Relaxed structures from a DFT study of a free-standing (011) film of 12 cation layers cut from polar orthorhombic (Pca21) HfO2; polar axis c, with 3 H2O taken up on each face and 1 × (H⁺ taken off on the positive face and H⁺ added on the negative face) per 37 Å² cell

They can include metastable forms, forms that only their symmetry keeps from distorting, and reference structures, such as a clean host or a free molecule. Many lattices were held, and may come from another functional. Learned potentials proposed many of the starting structures, and made any amorphous part.

A film (12 H, 24 Hf and 54 O atoms), relaxed in r2SCAN+rVV10:
90
Lattice="5.2247 0 0 0 7.1084 0 0 0 38.8" pbc="T T F"
H 5.041 3.342 7.002
O 5.182 3.868 7.79
H 4.73 5.407 7.788
O 4.434 6.326 8.069
H 3.436 6.34 8.18
H 2.334 0.566 8.53
O 1.951 6.791 8.656
H 2.721 4.501 9.11
O 4.003 1.588 9.504
Hf 5.139 3.34 9.748
Hf 0.231 0.097 9.759
O 1.326 1.926 9.812
O 3.207 4.311 9.922
O 0.668 5.131 10.369
Hf 2.804 1.679 11.277
O 3.929 6.873 11.266
O 1.318 0.144 11.612
Hf 2.377 5.367 11.567
O 4.516 2.785 11.706
O 1.9 3.337 12.162
O 3.836 5.125 13.093
Hf 4.998 7.005 13.159
Hf 0.174 3.556 13.337
O 3.248 1.006 13.375
O 1.228 5.443 13.383
O 0.639 1.55 13.974
O 3.971 3.337 14.881
Hf 2.78 5.197 14.955
Hf 2.427 1.754 15.061
O 1.369 3.638 15.175
O 4.538 6.356 15.165
O 1.931 6.878 15.716
O 3.835 1.549 16.646
Hf 5.04 3.404 16.73
Hf 0.162 7.092 16.849
O 1.223 1.844 16.948
O 3.285 4.579 16.95
O 0.664 5.097 17.478
O 3.978 6.876 18.423
Hf 2.77 1.623 18.494
Hf 2.424 5.305 18.628
O 1.365 0.058 18.725
O 4.529 2.789 18.724
O 1.92 3.311 19.252
O 3.833 5.089 20.2
Hf 5.039 6.946 20.272
Hf 0.16 3.516 20.407
O 3.284 1.009 20.497
O 1.219 5.379 20.502
O 0.666 1.524 21.03
O 3.981 3.308 21.983
Hf 2.77 5.157 22.049
Hf 2.429 1.733 22.178
O 1.369 3.591 22.279
O 4.526 6.33 22.272
O 1.923 6.85 22.797
O 3.835 1.525 23.755
Hf 5.04 3.372 23.843
Hf 0.163 7.053 23.944
O 1.219 1.805 24.056
O 3.279 4.539 24.056
O 0.669 5.067 24.57
O 3.974 6.833 25.505
Hf 2.771 1.602 25.598
Hf 2.415 5.241 25.735
O 1.369 0.006 25.831
O 4.524 2.774 25.848
O 1.912 3.278 26.368
O 3.836 5.091 27.328
Hf 5.038 6.91 27.325
O 3.3 0.967 27.567
Hf 0.125 3.439 27.607
O 1.189 5.318 27.652
O 0.672 1.461 28.111
O 3.874 3.227 29.026
Hf 2.751 5 29.115
Hf 2.451 1.711 29.222
O 1.395 3.486 29.435
O 4.473 6.34 29.422
H 0.879 6.627 29.825
O 1.846 6.797 29.853
H 4.269 7.026 30.093
H 0.39 3.414 30.84
O 3.466 1.373 30.996
O 3.104 4.779 31.318
H 3.951 4.231 31.532
H 3.066 0.72 31.579
H 4.628 2.498 31.582
O 5.164 3.321 31.711
H 2.378 4.361 31.798

A film (12 H, 24 Hf and 54 O atoms), relaxed in r2SCAN+rVV10:
90
Lattice="5.2247 0 0 0 7.1084 0 0 0 38.7" pbc="T T F"
H 5.224 3.451 6.99
O 0.052 4.014 7.765
H 4.4 5.514 7.767
H 1.334 5.823 7.809
O 4.166 6.423 8.072
H 3.15 6.565 8.115
O 1.636 6.628 8.257
H 2.739 4.387 9.033
O 4.02 1.631 9.424
Hf 0.204 0.114 9.638
O 1.35 1.883 9.673
Hf 5.184 3.329 9.697
O 3.22 4.28 9.86
O 0.658 5.138 10.325
O 3.908 6.877 11.149
Hf 2.809 1.685 11.164
O 1.316 0.152 11.492
Hf 2.374 5.367 11.488
O 4.532 2.763 11.641
O 1.895 3.332 12.059
O 3.848 5.126 12.998
Hf 5.001 7.013 13.051
O 3.248 0.994 13.281
Hf 0.182 3.562 13.256
O 1.241 5.453 13.297
O 0.645 1.545 13.887
O 3.978 3.337 14.79
Hf 2.792 5.202 14.866
Hf 2.436 1.749 14.967
O 1.38 3.638 15.082
O 4.549 6.36 15.067
O 1.944 6.877 15.634
O 3.842 1.551 16.555
Hf 5.049 3.404 16.64
Hf 0.169 7.092 16.756
O 1.231 1.844 16.856
O 3.296 4.582 16.858
O 0.673 5.097 17.387
O 3.986 6.878 18.332
Hf 2.778 1.623 18.403
Hf 2.432 5.306 18.537
O 1.373 0.059 18.634
O 4.537 2.791 18.633
O 1.928 3.313 19.16
O 3.841 5.091 20.11
Hf 5.047 6.948 20.181
Hf 0.169 3.518 20.317
O 3.292 1.011 20.407
O 1.227 5.381 20.411
O 0.674 1.527 20.939
O 3.99 3.31 21.893
Hf 2.778 5.159 21.959
Hf 2.437 1.735 22.088
O 1.378 3.593 22.189
O 4.534 6.332 22.182
O 1.931 6.853 22.707
O 3.843 1.528 23.666
Hf 5.048 3.374 23.753
Hf 0.171 7.055 23.855
O 1.227 1.807 23.967
O 3.287 4.542 23.967
O 0.678 5.069 24.48
O 3.982 6.836 25.416
Hf 2.779 1.604 25.51
Hf 2.423 5.243 25.646
O 1.377 0.008 25.743
O 4.532 2.777 25.759
O 1.92 3.281 26.28
O 3.843 5.094 27.239
Hf 5.046 6.912 27.237
O 3.308 0.97 27.479
Hf 0.133 3.441 27.519
O 1.197 5.321 27.564
O 0.68 1.464 28.022
O 3.881 3.23 28.938
Hf 2.759 5.002 29.026
Hf 2.459 1.714 29.133
O 1.403 3.488 29.346
O 4.48 6.342 29.334
H 0.887 6.63 29.736
O 1.853 6.8 29.764
H 4.276 7.028 30.004
H 0.397 3.417 30.752
O 3.474 1.376 30.907
O 3.111 4.782 31.23
H 3.958 4.234 31.444
H 3.073 0.723 31.491
H 4.635 2.5 31.494
O 5.171 3.324 31.623
H 2.385 4.364 31.71

A film (12 H, 24 Hf and 54 O atoms), relaxed in r2SCAN+rVV10:
90
Lattice="5.2247 0 0 0 7.1084 0 0 0 38.6" pbc="T T F"
H 0.267 3.393 6.982
H 4.44 5.605 7.594
O 0.242 3.997 7.727
H 1.295 5.641 7.703
O 1.528 6.569 7.928
H 2.547 6.608 7.942
O 4.068 6.33 8.127
H 3.423 5.03 9.068
O 4.028 1.667 9.353
Hf 0.129 0.097 9.521
O 1.361 1.794 9.525
Hf 0.049 3.331 9.66
O 3.327 4.36 9.789
O 0.703 5.201 10.174
Hf 2.799 1.664 11.049
O 3.906 6.882 11.056
O 1.306 0.153 11.411
Hf 2.376 5.366 11.381
O 4.506 2.745 11.576
O 1.824 3.337 11.827
O 3.846 5.113 12.908
Hf 5.009 7.008 12.956
O 3.249 0.984 13.195
Hf 0.174 3.551 13.167
O 1.241 5.427 13.203
O 0.654 1.54 13.793
O 3.981 3.325 14.701
Hf 2.796 5.192 14.773
Hf 2.441 1.73 14.882
O 1.39 3.621 14.984
O 4.554 6.351 14.977
O 1.945 6.863 15.546
O 3.847 1.538 16.468
Hf 5.053 3.39 16.55
Hf 0.171 7.077 16.668
O 1.233 1.831 16.769
O 3.3 4.57 16.768
O 0.678 5.082 17.295
O 3.99 6.863 18.244
Hf 2.781 1.609 18.315
Hf 2.436 5.292 18.447
O 1.377 0.044 18.546
O 4.539 2.779 18.544
O 1.931 3.299 19.072
O 3.843 5.077 20.021
Hf 5.05 6.933 20.092
Hf 0.171 3.504 20.228
O 3.295 0.997 20.318
O 1.229 5.366 20.322
O 0.677 1.513 20.849
O 3.992 3.295 21.804
Hf 2.78 5.144 21.87
Hf 2.439 1.721 21.999
O 1.379 3.579 22.1
O 4.536 6.317 22.093
O 1.933 6.838 22.618
O 3.844 1.514 23.577
Hf 5.05 3.36 23.664
Hf 0.173 7.041 23.765
O 1.228 1.793 23.877
O 3.288 4.527 23.878
O 0.679 5.055 24.392
O 3.983 6.822 25.326
Hf 2.78 1.59 25.42
Hf 2.424 5.229 25.556
O 4.534 2.762 25.67
O 1.379 7.103 25.653
O 1.922 3.266 26.19
O 3.845 5.079 27.149
Hf 5.047 6.898 27.146
O 3.31 0.955 27.388
Hf 0.134 3.427 27.429
O 1.199 5.306 27.473
O 0.681 1.449 27.932
O 3.883 3.216 28.847
Hf 2.761 4.988 28.935
Hf 2.46 1.7 29.042
O 4.483 6.327 29.243
O 1.405 3.474 29.256
H 0.889 6.616 29.645
O 1.855 6.786 29.673
H 4.278 7.014 29.912
H 0.399 3.404 30.661
O 3.479 1.36 30.813
O 3.113 4.769 31.138
H 3.078 0.708 31.398
H 4.637 2.487 31.401
H 3.96 4.22 31.351
O 5.172 3.311 31.531
H 2.387 4.351 31.618
